Relaxed structures: Pnma SrSnO3(010) on Amm2 KNbO3(100)

1 cell of SrSnO3(010) on 2 of KNbO3(100), with [001] along [010]; the film is strained by −0.3% and −0.6% in the plane and +0.5% along its normal. The learned potential PET-MAD placed the film on the substrate, for up to three pairs of terminations. DFT then relaxed up to 6 Å on each side of the interface, with the rest of the substrate held and the rest of the film rigid, and the same atoms of each slab alone.

The interface (10 K, 10 Nb, 60 O, 10 Sn and 10 Sr atoms), relaxed in r2SCAN+rVV10:
100
Lattice="-4.0121 4.025 0 -4.038 -4.025 0 0 0 53.76" pbc="T T F"
K -3.964 0.061 6.671
O -5.939 2.098 6.768
Nb -2.054 -2.048 8.522
O -4.005 -1.91 8.643
O -5.933 0.022 8.647
O -1.949 0.147 8.662
O -3.867 2.069 8.663
Nb -2.005 2.011 8.935
K -8.046 0.001 10.729
O -5.977 -1.949 10.776
K -4.016 0.008 10.757
O -5.964 2.078 10.834
Nb -2.086 -2.08 12.777
O -3.967 -1.966 12.777
O -5.991 0.064 12.777
O -1.966 0.064 12.777
Nb -2.074 1.945 12.777
O -3.954 2.059 12.777
O -5.982 -1.951 14.759
O -1.957 -1.951 14.759
K -4.038 -0.013 14.759
K -0.013 -0.013 14.759
Nb -2.086 -2.08 16.742
O -3.967 -1.966 16.742
O -5.991 0.064 16.742
O -1.966 0.064 16.742
Nb -2.074 1.945 16.742
O -3.954 2.059 16.742
O -5.982 -1.951 18.725
O -1.957 -1.951 18.725
K -4.038 -0.013 18.725
K -0.013 -0.013 18.725
Nb -2.086 -2.08 20.707
O -3.967 -1.966 20.707
O -5.991 0.064 20.707
O -1.966 0.064 20.707
Nb -2.074 1.945 20.707
O -3.954 2.059 20.707
O -5.982 -1.952 22.687
K -8.043 -0.001 22.727
K -4.029 -0.001 22.75
O -5.965 2.078 22.695
Nb -2.037 -2.027 24.545
O -3.894 -1.944 24.743
O -1.903 0.041 24.778
O -5.968 0.146 24.759
O -3.969 2.102 24.77
Nb -2.045 1.955 24.858
O -5.947 -1.897 26.665
K -7.947 -0.028 26.824
O -1.96 -0.035 28.581
O -3.775 -2.266 28.651
Sn -5.792 -2.026 28.765
Sn -5.824 2.034 28.946
O -3.803 2.18 29.033
O -5.677 0.006 29.072
O -5.644 -2.305 30.816
Sr -7.735 0.054 30.816
Sr -3.739 0.105 30.781
O -2.085 -1.788 30.905
O -5.527 -0.017 32.583
O -3.802 2.284 32.598
Sn -5.831 -2.026 32.863
Sn -5.81 1.991 32.899
O -3.816 -2.319 33.143
O -2.073 -0.011 33.158
O -6.035 -1.709 34.9
Sr -3.89 -0.152 34.901
O -5.502 1.776 34.9
Sr -3.921 3.925 34.9
O -3.81 -2.312 36.65
O -2.073 -0.014 36.645
Sn -5.824 -2.03 36.931
Sn -5.812 1.997 36.93
O -5.538 -0.019 37.215
O -3.8 2.279 37.21
O -5.614 -2.35 38.96
O -2.109 -1.809 38.96
Sr -7.696 0.069 38.961
Sr -3.72 0.12 38.961
O -5.536 -0.019 40.707
O -3.8 2.28 40.711
Sn -5.824 -2.029 40.99
Sn -5.811 1.996 40.991
O -3.81 -2.312 41.269
O -2.075 -0.014 41.276
O -6.022 -1.716 43.019
Sr -3.906 -0.15 42.995
O -5.5 1.796 43.02
Sr -3.927 3.909 42.994
O -3.806 -2.382 44.783
O -2.146 -0.01 44.785
Sn -5.822 -2.015 45.056
Sn -5.796 1.998 45.056
O -5.442 -0.013 45.265
O -3.793 2.37 45.268
Sr -3.612 0.06 46.911
Sr -7.748 0.175 46.912
O -5.684 -2.285 47.077
O -2.058 -1.889 47.075

The strained slab of Pnma SrSnO3(010) alone (30 O, 10 Sn and 10 Sr atoms), relaxed in r2SCAN+rVV10:
50
Lattice="-4.0121 4.025 0 -4.038 -4.025 0 0 0 32" pbc="T T F"
O -3.792 -2.341 6.771
O -2.096 -0.004 6.766
Sn -5.769 -2.052 7.027
Sn -5.825 2.043 7.027
O -5.625 -0.017 7.22
O -3.79 2.18 7.219
O -5.611 -2.32 9.023
O -2.075 -1.819 9.023
Sr -7.7 0.047 8.958
Sr -3.731 0.104 8.956
O -5.525 -0.022 10.749
O -3.794 2.28 10.754
Sn -5.823 -2.031 11.045
Sn -5.804 1.988 11.045
O -3.806 -2.316 11.311
O -2.07 -0.019 11.316
O -6.03 -1.712 13.062
Sr -3.885 -0.155 13.063
O -5.497 1.773 13.062
Sr -3.915 3.922 13.063
O -3.804 -2.316 14.813
O -2.067 -0.017 14.808
Sn -5.818 -2.033 15.094
Sn -5.806 1.994 15.092
O -5.532 -0.022 15.377
O -3.794 2.276 15.373
O -5.608 -2.353 17.123
O -2.103 -1.812 17.123
Sr -7.69 0.066 17.124
Sr -3.715 0.117 17.124
O -5.53 -0.022 18.869
O -3.795 2.276 18.874
Sn -5.818 -2.032 19.153
Sn -5.806 1.992 19.154
O -3.804 -2.315 19.431
O -2.069 -0.017 19.438
O -6.016 -1.72 21.181
Sr -3.9 -0.153 21.157
O -5.495 1.793 21.182
Sr -3.921 3.906 21.156
O -3.8 -2.385 22.945
O -2.14 -0.013 22.947
Sn -5.816 -2.018 23.219
Sn -5.791 1.995 23.218
O -5.437 -0.016 23.428
O -3.788 2.366 23.431
Sr -3.606 0.057 25.073
Sr -7.742 0.172 25.074
O -5.678 -2.289 25.239
O -2.053 -1.892 25.238

The interface (10 K, 10 Nb, 60 O, 10 Sn and 10 Sr atoms), relaxed in r2SCAN+rVV10:
100
Lattice="-4.0121 4.025 0 -4.038 -4.025 0 0 0 56" pbc="T T F"
K -3.964 0.061 7.486
O -5.939 2.098 7.583
Nb -2.054 -2.048 9.336
O -4.005 -1.91 9.457
O -5.933 0.022 9.461
O -1.949 0.147 9.477
O -3.867 2.069 9.477
Nb -2.005 2.011 9.749
K -8.046 0.001 11.544
O -5.977 -1.949 11.59
K -4.016 0.008 11.571
O -5.964 2.078 11.648
Nb -2.086 -2.08 13.591
O -3.967 -1.966 13.591
O -5.991 0.064 13.591
O -1.966 0.064 13.591
Nb -2.074 1.945 13.591
O -3.954 2.059 13.591
O -5.982 -1.951 15.573
O -1.957 -1.951 15.573
K -4.038 -0.013 15.573
K -0.013 -0.013 15.573
Nb -2.086 -2.08 17.556
O -3.967 -1.966 17.556
O -5.991 0.064 17.556
O -1.966 0.064 17.556
Nb -2.074 1.945 17.556
O -3.954 2.059 17.556
O -5.982 -1.951 19.539
O -1.957 -1.951 19.539
K -4.038 -0.013 19.539
K -0.013 -0.013 19.539
Nb -2.086 -2.08 21.522
O -3.967 -1.966 21.522
O -5.991 0.064 21.522
O -1.966 0.064 21.522
Nb -2.074 1.945 21.522
O -3.954 2.059 21.522
O -5.98 -1.949 23.488
K -8.044 0.002 23.537
O -5.966 2.068 23.519
K -4.026 -0.003 23.566
Nb -6.035 2.007 25.358
O -3.888 -1.953 25.604
O -1.909 0.024 25.622
O -5.971 0.141 25.62
O -3.986 2.106 25.634
Nb -2.038 1.97 25.737
O -5.942 -1.939 27.515
K -7.974 0.039 27.541
O -7.758 0.211 30.039
Sr -5.741 -2.189 30.114
O -3.296 -0.203 30.061
Sr -5.779 1.894 30.288
O -5.606 -0.376 31.83
O -3.921 1.971 31.858
Sn -7.621 -0.05 32.074
Sn -3.593 -0.046 32.064
O -3.254 -2.065 32.356
O -1.574 0.276 32.353
Sr -5.474 -1.961 34.114
O -7.404 -0.353 34.109
O -3.896 0.153 34.103
Sr -5.491 2.1 34.137
O -1.575 0.236 35.846
O -3.309 -2.059 35.85
Sn -7.612 -0.044 36.13
Sn -3.585 -0.045 36.131
O -5.596 -0.324 36.415
O -3.862 1.97 36.411
O -3.817 -3.758 38.16
Sr -5.742 -2.141 38.161
O -3.265 -0.256 38.161
Sr -5.678 1.834 38.162
O -5.597 -0.326 39.907
O -3.863 1.971 39.912
Sn -7.61 -0.044 40.191
Sn -3.586 -0.044 40.19
O -3.309 -2.059 40.469
O -1.575 0.238 40.476
Sr -5.469 -1.972 42.222
O -7.392 -0.354 42.221
O -3.905 0.168 42.221
Sr -5.508 2.097 42.221
O -3.309 -2.059 43.971
O -1.575 0.236 43.966
Sn -7.609 -0.048 44.242
Sn -3.588 -0.043 44.242
O -5.599 -0.339 44.533
O -3.873 1.968 44.53
O -3.81 -3.779 46.261
Sr -5.734 -2.129 46.331
O -3.294 -0.256 46.262
Sr -5.664 1.837 46.33
O -5.602 -0.243 48.061
O -3.776 1.964 48.064
Sn -3.568 -0.095 48.265
Sn -7.662 -0.028 48.265
O -3.27 -2.075 48.518
O -1.589 0.278 48.522

The strained slab of Pnma SrSnO3(010) alone (30 O, 10 Sn and 10 Sr atoms), relaxed in r2SCAN+rVV10:
50
Lattice="-4.0121 4.025 0 -4.038 -4.025 0 0 0 32" pbc="T T F"
O -3.312 -0.193 6.762
O -7.737 0.208 6.762
Sr -5.67 -2.262 6.929
Sr -5.775 1.881 6.929
O -5.592 -0.431 8.573
O -3.944 1.953 8.575
Sn -7.602 -0.071 8.78
Sn -3.59 -0.058 8.78
O -3.234 -2.075 9.052
O -1.567 0.292 9.053
Sr -5.462 -1.97 10.841
O -7.401 -0.362 10.821
O -3.882 0.142 10.822
Sr -5.483 2.089 10.842
O -3.299 -2.071 12.566
O -1.565 0.224 12.562
Sn -7.601 -0.055 12.846
Sn -3.575 -0.056 12.847
O -5.586 -0.335 13.131
O -3.852 1.959 13.127
O -3.807 -3.77 14.877
Sr -5.731 -2.152 14.877
O -3.255 -0.267 14.877
Sr -5.668 1.823 14.878
O -5.587 -0.337 16.623
O -3.853 1.96 16.628
Sn -7.6 -0.055 16.907
Sn -3.576 -0.056 16.906
O -3.299 -2.071 17.185
O -1.565 0.227 17.192
Sr -5.459 -1.983 18.938
O -7.382 -0.365 18.937
O -3.895 0.157 18.937
Sr -5.498 2.086 18.937
O -3.299 -2.071 20.687
O -1.565 0.224 20.682
Sn -7.599 -0.059 20.958
Sn -3.578 -0.054 20.958
O -5.589 -0.35 21.249
O -3.863 1.957 21.246
Sr -5.723 -2.14 23.047
O -3.284 -0.267 22.978
O -7.812 0.235 22.977
Sr -5.654 1.826 23.046
O -5.592 -0.254 24.777
O -3.766 1.953 24.779
Sn -3.558 -0.106 24.981
Sn -7.651 -0.039 24.981
O -3.26 -2.086 25.234
O -1.579 0.266 25.238
